Relaxed surfaces of BaYb4Te5 (R-3m)

Miller indices refer to the conventional cell with roughly a = 4.6 Å, c = 56.1 Å. A slab's termination, or an adsorbate's site, needn't be the most stable one. Unless it was free, the lattice is the bulk crystal's, which may come from another functional.

A (1 0 -1 10) slab (4 Ba, 20 Te and 16 Yb atoms), relaxed in r2SCAN+rVV10 with the first 20 atoms held:
40
Lattice="4.4952 0 0 0 22.648 0 0 0 25.8024" pbc="T T F"
Te 2.248 11.838 11.091
Yb 0 13.993 11.167
Te 2.248 16.204 11.205
Ba 0 9.265 11.306
Yb 0 18.392 11.258
Te 2.248 20.589 11.306
Yb 0 0.138 11.353
Te 2.248 2.326 11.407
Yb 0 4.537 11.445
Te 2.248 6.692 11.521
Te 0 14.068 14.281
Yb 2.248 16.224 14.358
Te 0 18.434 14.396
Yb 2.248 20.623 14.449
Te 0 0.172 14.497
Yb 2.248 2.368 14.544
Ba 2.248 11.496 14.497
Te 0 4.557 14.597
Yb 2.248 6.767 14.635
Te 0 8.923 14.712
Te 0 9.574 7.797
Te 0 13.998 7.946
Te 0 18.395 8.046
Te 0 0.108 8.146
Ba 2.248 6.965 8.057
Yb 2.248 11.75 8.081
Te 0 4.407 8.206
Yb 2.248 16.185 8.188
Yb 2.248 20.575 8.291
Yb 2.248 2.281 8.388
Yb 0 18.479 17.414
Yb 0 0.186 17.512
Yb 0 4.575 17.614
Te 2.248 16.354 17.597
Yb 0 9.011 17.722
Ba 0 13.796 17.746
Te 2.248 20.652 17.657
Te 2.248 2.365 17.757
Te 2.248 6.763 17.856
Te 2.248 11.186 18.006

A (10-17) slab (6 Ba, 30 Te and 24 Yb atoms), relaxed in r2SCAN+rVV10:
60
Lattice="8.9903 0 0 -2.2476 20.6654 0 0 0 26.2901" pbc="T T F"
Ba 0.001 0.58 7.504
Te 2.257 2.836 7.92
Te 6.737 2.841 7.905
Yb 0.002 4.795 8.792
Yb 4.496 4.794 8.767
Te 2.249 6.974 9.031
Te 6.744 6.972 9.043
Yb 0.002 9.055 9.546
Yb 4.495 9.053 9.549
Te 2.248 11.222 9.674
Te 6.743 11.225 9.659
Yb -0.005 13.325 10.164
Yb 4.5 13.325 10.164
Te 2.247 15.484 10.253
Te 6.743 15.505 10.263
Te 6.743 19.764 10.66
Yb 0.023 17.595 10.783
Yb 4.471 17.596 10.783
Te 2.246 19.718 10.915
Ba 2.299 1.681 11.161
Ba 6.69 1.682 11.154
Te -0.007 4.225 11.805
Te 4.501 4.26 11.792
Yb 2.238 6.376 12.194
Yb 6.752 6.372 12.184
Te -0.012 8.569 12.526
Te 4.508 8.563 12.527
Yb 2.25 10.734 12.838
Yb 6.741 10.738 12.837
Te 0.001 12.898 13.145
Te 4.494 12.901 13.145
Yb 2.245 15.065 13.452
Yb 6.745 15.061 13.453
Te -0.013 17.235 13.763
Te 4.507 17.229 13.764
Yb 2.257 19.423 14.096
Yb 6.733 19.427 14.106
Te 2.242 0.873 14.498
Te 6.75 0.908 14.485
Ba 0.053 3.452 15.136
Ba 4.444 3.452 15.129
Te 2.249 6.08 15.375
Yb 0.024 8.203 15.507
Yb 4.472 8.203 15.507
Te 6.743 6.035 15.63
Te 2.248 10.315 16.037
Te 6.743 10.294 16.027
Yb -0.005 12.474 16.126
Yb 4.5 12.474 16.126
Te 2.247 14.576 16.617
Te 6.743 14.574 16.632
Yb 0 16.746 16.741
Yb 4.494 16.744 16.744
Te 6.742 18.827 17.247
Te 2.247 18.824 17.259
Yb 2.246 0.339 17.523
Yb 6.741 0.339 17.499
Te 0.006 2.292 18.385
Te 4.485 2.297 18.37
Ba 6.742 4.553 18.786

A (0001) slab (2 Ba, 10 Te and 8 Yb atoms), relaxed in r2SCAN+rVV10:
20
Lattice="4.4952 0 0 0 7.7858 0 0 0 34.362" pbc="T T F"
Ba 0 0.067 8.185
Te 0 2.648 10.081
Te 2.248 6.44 10.111
Yb 2.248 1.346 11.78
Yb 0 5.148 11.823
Te 0 7.784 13.625
Te 2.248 3.895 13.653
Yb 0 2.587 15.399
Yb 2.248 6.496 15.39
Te 2.248 1.298 17.181
Te 0 5.191 17.181
Yb 0 0.009 18.963
Yb 2.248 3.885 18.972
Te 0 2.597 20.737
Te 2.248 6.486 20.709
Yb 0 5.233 22.539
Yb 2.248 1.25 22.582
Te 2.248 3.941 24.251
Te 0 7.733 24.281
Ba 0 2.528 26.177
